Relaxed structures from a DFT study of Hf(MeCp)2Me(OMe) adsorbed on amorphous SiO2 with 4.1 OH per nm²

They can include metastable forms and reference structures, such as a clean host or a free molecule. Learned potentials proposed many of the starting structures, and made any amorphous part.

A slab (C14H32HfO61Si29), relaxed in r2SCAN+rVV10 with the first 34 atoms held:
137
Lattice="12.0481 0 0 -0.1842 12.0409 0 0 0 35" pbc="T T F"
H 6.495 8.504 5
H 1.397 2.37 5.221
H 5.891 4.253 5.189
H 11.44 11.547 5.236
O 0.269 11.591 5.618
O 0.771 2.226 5.933
O 8.161 3.645 6.092
H 10.633 4.226 6.212
Si 6.606 3.958 6.436
Si 6.571 8.685 6.449
Si 0.771 0.764 6.654
O 7.192 10.182 6.744
H 2.94 4.14 6.884
Si 9.444 3.98 7.027
O 5.941 2.668 7.147
O 7.549 7.546 7.092
O 5.076 8.57 7.086
O 2.237 0.405 7.21
O 6.488 5.182 7.481
O 9.145 0.083 7.704
O 11.695 0.874 7.784
O 9.067 5.368 7.81
O 3.884 10.753 7.875
O 9.703 2.679 7.951
Si 7.654 6.183 7.968
Si 7.948 10.878 8
Si 3.326 0.06 8.346
Si 10.2 1.178 8.301
Si 4.285 9.267 8.312
O 8.806 9.659 8.647
O 2.967 8.441 8.835
O 6.863 11.426 9.101
O 5.329 9.28 9.562
O 2.308 11.819 9.685
Si 3.019 4.304 8.33
O 3.03 5.899 8.471
O 4.472 1.164 8.662
Si 5.37 2.513 8.673
O 4.38 3.741 8.992
O 1.796 3.63 9.155
O 7.302 6.422 9.532
Si 2.844 7.027 9.581
O 6.526 2.631 9.823
O 10.351 1.094 9.901
Si 9.203 9.459 10.207
O 1.397 6.79 10.28
O 10.702 9.971 10.433
O 11.719 3.287 10.547
O 4.114 7.045 10.606
Si 1.283 3.334 10.662
O 8.996 7.942 10.709
Si 7.118 11.468 10.718
O 9.047 3.167 10.801
Si 10.459 2.349 10.927
Si 4.953 8.419 10.918
O 7.962 0.851 11.027
Si 7.612 2.42 11.019
Si 7.642 7.084 10.96
Si 2.005 0.312 11.124
O 8.194 10.344 11.089
O 1.96 1.947 11.201
O 0.322 11.829 11.303
O 6.393 7.992 11.502
O 1.666 4.59 11.66
Si 11.454 10.581 11.723
Si 1.147 6.142 11.751
O 5.901 11.287 11.773
O 3.964 9.287 11.852
O 7.903 6.019 12.153
O 0.341 9.349 12.203
O 2.748 11.665 12.266
O 10.775 1.802 12.404
O 11.688 6.185 12.36
O 7.144 2.73 12.543
O 1.949 7.183 12.727
O 10.409 11.178 12.808
Si 3.371 10.327 12.948
H 3.92 5.652 13.333
Si 1.176 8.517 13.304
Si 10.363 0.625 13.449
H 3.162 3.017 13.385
Si 5.993 11.245 13.434
Si 8.277 6.409 13.691
O 9.669 7.239 13.692
O 8.816 0.905 13.779
Si 11.182 6.708 13.842
Si 7.469 1.797 13.871
O 2.285 9.534 13.872
O 4.553 10.721 13.948
O 6.284 0.709 13.992
H 7.152 9.37 14.004
O 7.191 10.338 13.986
H 0.663 3.632 14.165
O 7.175 7.408 14.344
C 2.738 2.826 14.359
C 4.26 5.746 14.353
O 0.097 7.924 14.355
H 6.275 7.079 14.47
H 5.63 4.004 14.595
O 8.521 5.055 14.57
O 11.272 0.731 14.777
H 12.023 1.335 14.79
C 1.416 3.138 14.766
H 9.433 5.001 14.92
O 11.197 5.51 14.93
C 5.175 4.883 15.019
H 7.777 3.625 15.054
H 3.238 7.597 15.068
O 7.437 2.716 15.184
C 3.912 6.778 15.261
H 4.415 1.857 15.455
C 3.396 2.217 15.451
H -0.031 5.487 15.525
C 1.248 2.725 16.119
Hf 2.952 4.594 16.107
C 5.377 5.362 16.336
O 1.286 5.692 16.346
H 11.273 3.369 16.412
C 2.482 2.16 16.53
C 4.578 6.529 16.478
H 1.723 7.683 16.794
C 0.016 2.857 16.958
C 1.103 6.852 17.145
H 0.058 7.167 17.094
H 11.685 1.873 17.241
H 7.32 5.256 17.19
H 6.426 3.745 17.287
C 6.327 4.827 17.355
H 4.504 7.127 17.375
H 2.684 1.75 17.507
H 0.214 3.418 17.873
H 1.356 6.637 18.187
C 3.243 4.35 18.318
H 6.012 5.095 18.363
H 4.052 3.67 18.603
H 2.326 3.957 18.77
H 3.456 5.314 18.79

A slab (C14H32HfO61Si29), relaxed in r2SCAN+rVV10 with the first 34 atoms held:
137
Lattice="12.0481 0 0 -0.1842 12.0409 0 0 0 35" pbc="T T F"
H 6.495 8.504 5
H 1.397 2.37 5.221
H 5.891 4.253 5.189
H 11.44 11.547 5.236
O 0.269 11.591 5.618
O 0.771 2.226 5.933
O 8.161 3.645 6.092
H 10.633 4.226 6.212
Si 6.606 3.958 6.436
Si 6.571 8.685 6.449
Si 0.771 0.764 6.654
O 7.192 10.182 6.744
H 2.94 4.14 6.884
Si 9.444 3.98 7.027
O 5.941 2.668 7.147
O 7.549 7.546 7.092
O 5.076 8.57 7.086
O 2.237 0.405 7.21
O 6.488 5.182 7.481
O 9.145 0.083 7.704
O 11.695 0.874 7.784
O 9.067 5.368 7.81
O 3.884 10.753 7.875
O 9.703 2.679 7.951
Si 7.654 6.183 7.968
Si 7.948 10.878 8
Si 3.326 0.06 8.346
Si 10.2 1.178 8.301
Si 4.285 9.267 8.312
O 8.806 9.659 8.647
O 2.967 8.441 8.835
O 6.863 11.426 9.101
O 5.329 9.28 9.562
O 2.308 11.819 9.685
Si 3.019 4.304 8.329
O 3.036 5.899 8.466
O 4.474 1.162 8.662
Si 5.37 2.514 8.673
O 4.38 3.74 8.992
O 1.797 3.626 9.153
O 7.316 6.419 9.536
Si 2.849 7.025 9.579
O 6.525 2.63 9.825
O 10.363 1.1 9.9
Si 9.199 9.463 10.21
O 1.401 6.782 10.273
O 10.696 9.982 10.444
O 11.729 3.286 10.563
O 4.12 7.044 10.601
Si 1.294 3.333 10.665
O 8.999 7.951 10.713
Si 7.122 11.49 10.706
O 9.053 3.182 10.785
Si 10.46 2.357 10.924
Si 4.962 8.412 10.919
O 7.992 0.861 11.002
Si 7.624 2.428 11.01
Si 7.651 7.077 10.969
Si 2.01 0.305 11.129
O 8.186 10.354 11.101
O 1.966 1.94 11.198
O 0.324 11.827 11.33
O 6.406 7.999 11.495
O 1.685 4.587 11.657
Si 1.157 6.138 11.748
Si 11.457 10.573 11.737
O 5.893 11.356 11.753
O 3.985 9.292 11.854
O 7.918 6.035 12.17
O 0.335 9.344 12.227
O 2.758 11.655 12.266
O 10.74 1.807 12.41
O 11.702 6.172 12.356
O 7.169 2.715 12.541
O 1.96 7.189 12.71
O 10.392 11.165 12.818
Si 3.377 10.315 12.953
H 3.741 5.613 13.268
Si 1.186 8.502 13.316
H 3.057 2.824 13.375
Si 5.97 11.29 13.405
Si 10.355 0.625 13.45
H 8.018 10.409 13.611
Si 8.261 6.445 13.722
O 9.691 7.233 13.687
O 8.783 0.819 13.762
Si 11.192 6.681 13.844
Si 7.484 1.8 13.879
O 2.296 9.525 13.876
O 7.111 10.235 13.889
O 4.567 10.725 13.946
O 6.272 0.733 14.011
H 0.597 3.529 14.2
H 5.404 3.767 14.249
H 7.018 8.281 14.159
C 4.172 5.612 14.257
C 2.646 2.653 14.357
O 7.133 7.352 14.41
O 0.114 7.895 14.363
O 8.489 5.091 14.603
O 11.234 0.722 14.79
H 11.99 1.323 14.845
C 1.344 3.012 14.788
C 5.072 4.651 14.768
H 9.4 5.022 14.949
O 11.206 5.476 14.919
H 7.772 3.659 15.033
O 7.524 2.72 15.182
H 3.393 7.497 15.162
C 3.994 6.604 15.254
H 4.321 1.663 15.436
C 3.31 2.045 15.446
H -0.008 5.432 15.503
Hf 2.954 4.452 16.058
C 5.41 5.024 16.084
C 1.196 2.627 16.154
O 1.305 5.589 16.305
C 4.762 6.253 16.383
C 2.421 2.032 16.545
H 11.256 3.357 16.484
H 6.066 4.482 16.749
H 1.753 7.583 16.72
C -0.011 2.816 17.017
C 1.154 6.752 17.105
H 0.106 7.062 17.103
H 11.624 1.851 17.319
H 5.765 7.82 17.398
H 2.636 1.636 17.526
C 4.981 7.086 17.6
H 0.231 3.376 17.922
H 4.083 7.635 17.889
H 1.458 6.546 18.135
C 3.283 4.261 18.268
H 5.303 6.481 18.447
H 4.158 3.668 18.553
H 3.42 5.254 18.709
H 2.414 3.808 18.756

A slab (C14H32HfO61Si29), relaxed in r2SCAN+rVV10 with the first 34 atoms held:
137
Lattice="12.0481 0 0 -0.1842 12.0409 0 0 0 35" pbc="T T F"
H 6.495 8.504 5
H 1.397 2.37 5.221
H 5.891 4.253 5.189
H 11.44 11.547 5.236
O 0.269 11.591 5.618
O 0.771 2.226 5.933
O 8.161 3.645 6.092
H 10.633 4.226 6.212
Si 6.606 3.958 6.436
Si 6.571 8.685 6.449
Si 0.771 0.764 6.654
O 7.192 10.182 6.744
H 2.94 4.14 6.884
Si 9.444 3.98 7.027
O 5.941 2.668 7.147
O 7.549 7.546 7.092
O 5.076 8.57 7.086
O 2.237 0.405 7.21
O 6.488 5.182 7.481
O 9.145 0.083 7.704
O 11.695 0.874 7.784
O 9.067 5.368 7.81
O 3.884 10.753 7.875
O 9.703 2.679 7.951
Si 7.654 6.183 7.968
Si 7.948 10.878 8
Si 3.326 0.06 8.346
Si 10.2 1.178 8.301
Si 4.285 9.267 8.312
O 8.806 9.659 8.647
O 2.967 8.441 8.835
O 6.863 11.426 9.101
O 5.329 9.28 9.562
O 2.308 11.819 9.685
Si 3.019 4.296 8.331
O 3.007 5.89 8.479
O 4.471 1.165 8.661
Si 5.37 2.513 8.672
O 4.389 3.747 8.991
O 1.808 3.589 9.146
O 7.311 6.415 9.534
Si 2.843 7.027 9.583
O 6.529 2.612 9.82
O 10.358 1.093 9.9
Si 9.197 9.458 10.21
O 1.397 6.81 10.29
O 11.722 3.288 10.535
O 10.691 9.972 10.467
O 4.122 7.039 10.595
Si 1.287 3.318 10.656
O 8.998 7.944 10.707
Si 7.118 11.484 10.706
O 9.049 3.175 10.776
Si 10.46 2.359 10.915
Si 4.962 8.408 10.916
O 7.989 0.85 11.031
Si 7.622 2.421 11.011
Si 7.651 7.072 10.965
Si 2.003 0.29 11.135
O 8.177 10.343 11.099
O 1.938 1.925 11.212
O 0.327 11.791 11.351
O 6.405 7.991 11.494
O 1.674 4.588 11.628
O 5.882 11.338 11.742
Si 1.159 6.138 11.753
Si 11.432 10.564 11.774
O 3.981 9.278 11.855
O 7.928 6.03 12.163
O 0.277 9.324 12.303
O 2.763 11.645 12.268
O 10.757 1.823 12.4
O 11.706 6.162 12.369
O 7.161 2.729 12.531
O 1.966 7.171 12.734
O 10.344 11.191 12.818
H 3.606 3.878 12.93
Si 3.378 10.302 12.957
H 4.037 2.175 13.082
Si 1.18 8.479 13.35
Si 5.979 11.271 13.393
Si 10.371 0.658 13.459
H 8.023 10.357 13.519
C 3.943 3.116 13.631
Si 8.267 6.439 13.715
O 9.696 7.228 13.695
O 8.828 0.949 13.842
Si 7.456 1.835 13.886
Si 11.191 6.651 13.862
O 2.295 9.513 13.881
O 7.131 10.22 13.861
O 4.576 10.711 13.943
O 6.303 0.708 13.995
H 4.941 3.379 13.979
H 1.095 3.854 14.026
H 4.166 5.803 14.231
H 7.012 8.265 14.167
O 7.118 7.329 14.391
O 0.136 7.838 14.41
O 8.478 5.08 14.592
O 11.356 0.667 14.727
C 2.989 2.942 14.764
C 1.623 3.318 14.8
H 9.394 5 14.929
O 11.168 5.42 14.906
H 11.9 1.43 14.96
H 7.698 3.692 15.039
O 7.353 2.781 15.172
C 4.233 5.892 15.305
H 11.885 5.443 15.639
H 2.987 7.692 15.722
H 5.604 4.226 15.899
C 3.269 2.271 15.981
C 1.057 2.842 16.019
C 3.624 6.901 16.091
C 5.005 5.08 16.177
H 4.234 1.87 16.258
H 0.051 3.027 16.369
C 2.079 2.19 16.742
Hf 2.636 4.637 16.671
O 0.899 5.661 16.683
H 1.003 7.707 17.036
H 11.482 6.946 17.339
C 3.987 6.713 17.441
C 0.516 6.808 17.422
C 4.831 5.571 17.488
H 1.975 1.731 17.711
H 2.963 8.399 18.278
H 5.275 5.159 18.382
H 0.771 6.687 18.478
C 3.655 7.615 18.584
C 2.553 4.157 18.864
H 4.563 8.099 18.951
H 1.576 3.726 19.108
H 3.311 3.44 19.197
H 3.214 7.08 19.427
H 2.678 5.053 19.48

A slab (C14H32HfO61Si29), relaxed in r2SCAN+rVV10 with the first 34 atoms held:
137
Lattice="12.0481 0 0 -0.1842 12.0409 0 0 0 35" pbc="T T F"
H 6.495 8.504 5
H 1.397 2.37 5.221
H 5.891 4.253 5.189
H 11.44 11.547 5.236
O 0.269 11.591 5.618
O 0.771 2.226 5.933
O 8.161 3.645 6.092
H 10.633 4.226 6.212
Si 6.606 3.958 6.436
Si 6.571 8.685 6.449
Si 0.771 0.764 6.654
O 7.192 10.182 6.744
H 2.94 4.14 6.884
Si 9.444 3.98 7.027
O 5.941 2.668 7.147
O 7.549 7.546 7.092
O 5.076 8.57 7.086
O 2.237 0.405 7.21
O 6.488 5.182 7.481
O 9.145 0.083 7.704
O 11.695 0.874 7.784
O 9.067 5.368 7.81
O 3.884 10.753 7.875
O 9.703 2.679 7.951
Si 7.654 6.183 7.968
Si 7.948 10.878 8
Si 3.326 0.06 8.346
Si 10.2 1.178 8.301
Si 4.285 9.267 8.312
O 8.806 9.659 8.647
O 2.967 8.441 8.835
O 6.863 11.426 9.101
O 5.329 9.28 9.562
O 2.308 11.819 9.685
Si 3.016 4.295 8.329
O 3.018 5.892 8.456
O 4.471 1.164 8.66
Si 5.365 2.515 8.668
O 4.385 3.747 8.988
O 1.808 3.594 9.153
O 7.318 6.419 9.535
Si 2.852 7.019 9.569
O 6.526 2.622 9.809
O 10.352 1.099 9.902
Si 9.198 9.471 10.215
O 1.408 6.787 10.27
O 11.728 3.285 10.543
O 10.683 9.994 10.502
O 4.134 7.028 10.578
Si 1.297 3.314 10.667
O 9 7.957 10.713
Si 7.111 11.489 10.704
O 9.038 3.186 10.767
Si 10.45 2.372 10.907
Si 4.962 8.4 10.911
O 7.968 0.861 11.033
Si 7.61 2.434 11.004
Si 7.655 7.08 10.964
Si 2.007 0.283 11.141
O 8.178 10.357 11.102
O 1.944 1.916 11.213
O 0.334 11.782 11.379
O 6.406 7.994 11.493
O 1.692 4.576 11.639
Si 1.179 6.125 11.739
O 5.869 11.323 11.729
Si 11.421 10.575 11.818
O 3.971 9.259 11.85
O 7.938 6.042 12.164
O 11.71 6.157 12.326
O 2.765 11.627 12.27
O 10.718 1.843 12.399
O 0.222 9.317 12.374
O 7.131 2.753 12.518
O 1.966 7.18 12.707
O 10.355 11.227 12.874
H 4.086 5.232 12.998
Si 3.367 10.276 12.954
Si 1.169 8.452 13.37
Si 5.958 11.271 13.379
Si 10.315 0.703 13.472
H 8.026 10.424 13.569
Si 8.247 6.44 13.723
O 9.704 7.179 13.749
O 8.754 0.934 13.813
Si 11.197 6.595 13.826
Si 7.397 1.846 13.868
O 2.282 9.498 13.883
O 7.126 10.25 13.87
O 4.569 10.687 13.937
O 6.234 0.725 13.954
H 4.001 2.067 13.985
C 4.282 4.991 14.047
H 5.27 4.529 14.098
H 7.024 8.299 14.158
O 7.109 7.359 14.378
O 0.155 7.741 14.423
C 3.244 2.657 14.483
C 3.239 4.07 14.585
O 8.38 5.08 14.608
H 4.317 5.926 14.607
O 11.234 0.874 14.787
H 11.896 1.574 14.766
O 11.118 5.287 14.792
H 11.903 4.724 14.876
H 9.296 4.902 14.885
C 2.075 2.149 15.105
H 7.566 3.7 15.056
H 1.831 1.103 15.214
O 7.299 2.764 15.17
C 2.096 4.431 15.328
C 1.368 3.242 15.655
H 1.866 5.432 15.669
H 4.5 0.288 15.961
H 0.496 3.185 16.294
H 6.326 5.783 16.483
C 4.386 0.76 16.924
Hf 3.524 3.089 16.978
O 4.839 4.48 17.031
H 6.347 1.775 17.206
C 6.062 5.095 17.292
H 6.863 4.352 17.39
H 2.308 0.211 17.527
C 5.369 1.527 17.594
C 3.234 0.722 17.746
H 1.794 5.001 18.136
H 6.007 5.666 18.225
C 2.135 4.023 18.49
H 1.243 3.433 18.726
C 4.833 1.971 18.827
C 3.509 1.473 18.911
H 2.659 4.191 19.437
H 6.505 3.131 19.496
H 2.827 1.642 19.729
C 5.53 2.802 19.854
H 4.953 3.691 20.119
H 5.687 2.232 20.773

A slab (H12O60Si29), relaxed in r2SCAN+rVV10 with the first 34 atoms held:
101
Lattice="12.0481 0 0 -0.1842 12.0409 0 0 0 28" pbc="T T F"
H 6.495 8.504 5
H 1.397 2.37 5.221
H 5.891 4.253 5.189
H 11.44 11.547 5.236
O 0.269 11.591 5.618
O 0.771 2.226 5.933
O 8.161 3.645 6.092
H 10.633 4.226 6.212
Si 6.606 3.958 6.436
Si 6.571 8.685 6.449
Si 0.771 0.764 6.654
O 7.192 10.182 6.744
H 2.94 4.14 6.884
Si 9.444 3.98 7.027
O 5.941 2.668 7.147
O 7.549 7.546 7.092
O 5.076 8.57 7.086
O 2.237 0.405 7.21
O 6.488 5.182 7.481
O 9.145 0.083 7.704
O 11.695 0.874 7.784
O 9.067 5.368 7.81
O 3.884 10.753 7.875
O 9.703 2.679 7.951
Si 7.654 6.183 7.968
Si 7.948 10.878 8
Si 3.326 0.06 8.346
Si 10.2 1.178 8.301
Si 4.285 9.267 8.312
O 8.806 9.659 8.647
O 2.967 8.441 8.835
O 6.863 11.426 9.101
O 5.329 9.28 9.562
O 2.308 11.819 9.685
Si 3.016 4.294 8.328
O 3.012 5.892 8.451
O 4.47 1.166 8.659
Si 5.366 2.514 8.667
O 4.384 3.748 8.987
O 1.807 3.599 9.156
O 7.307 6.421 9.534
Si 2.845 7.017 9.563
O 6.535 2.628 9.795
O 10.346 1.093 9.903
Si 9.2 9.476 10.215
O 1.399 6.782 10.267
O 11.725 3.28 10.54
O 10.688 9.987 10.507
O 4.125 7.025 10.573
Si 1.292 3.31 10.667
O 8.995 7.956 10.709
Si 7.105 11.479 10.717
O 9.042 3.175 10.778
Si 10.453 2.36 10.917
Si 4.946 8.403 10.902
Si 7.602 2.438 11.007
Si 7.652 7.086 10.955
Si 2.008 0.281 11.14
O 7.938 0.863 11.053
O 8.179 10.352 11.091
O 1.944 1.916 11.215
O 0.338 11.775 11.366
O 6.381 7.968 11.508
O 1.684 4.573 11.648
Si 1.176 6.124 11.736
O 5.875 11.272 11.749
Si 11.41 10.588 11.824
O 3.958 9.246 11.854
O 7.944 6.043 12.158
O 2.77 11.628 12.264
O 10.744 1.838 12.406
O 11.714 6.14 12.352
O 0.205 9.323 12.392
O 7.103 2.806 12.5
O 1.96 7.182 12.702
O 10.358 11.255 12.872
Si 3.377 10.287 12.956
Si 1.172 8.464 13.368
Si 5.978 11.286 13.41
Si 10.275 0.718 13.476
Si 8.279 6.462 13.697
O 8.741 1.059 13.817
Si 11.217 6.601 13.847
O 9.724 7.193 13.775
H 6.312 7.48 13.825
O 6.199 0.766 13.909
Si 7.343 1.9 13.859
O 2.289 9.501 13.88
O 4.58 10.668 13.938
H 7.276 9.51 14.006
O 7.241 10.476 13.979
O 7.18 7.537 14.235
O 0.175 7.742 14.436
O 8.347 5.15 14.652
O 11.228 0.952 14.768
O 11.112 5.307 14.836
H 11.809 4.646 14.865
H 9.25 4.936 14.941
H 7.475 3.737 15.073
O 7.197 2.809 15.165
H 11.092 0.404 15.542
